Relaxed structures: Ag5Zn8 with Sn on 3 of 16 Zn sites

The cell and atoms relaxed within their starting symmetry. The learned potential PET-MAD chose the sites of any additives.

The crystal (Ag10Sn3Zn13), relaxed in r2SCAN:
{"group": "R3m", "cell": {"a": 13.217, "c": 8.718}, "sites": [["Ag", "3a", 0, 0, 0.3016], ["Ag", "9b", 0.0803, 0.5401, 0.8896], ["Ag", "9b", 0.0968, 0.5484, 0.5526], ["Ag", "9b", 0.2114, 0.4228, 0.4563], ["Sn", "9b", 0.0885, 0.177, 0.5597], ["Zn", "3a", 0, 0, 0.8272], ["Zn", "9b", 0.1505, 0.0752, 0.0692], ["Zn", "9b", 0.2197, 0.4394, 0.0223], ["Zn", "18c", 0.0247, 0.3447, 0.7037]]}
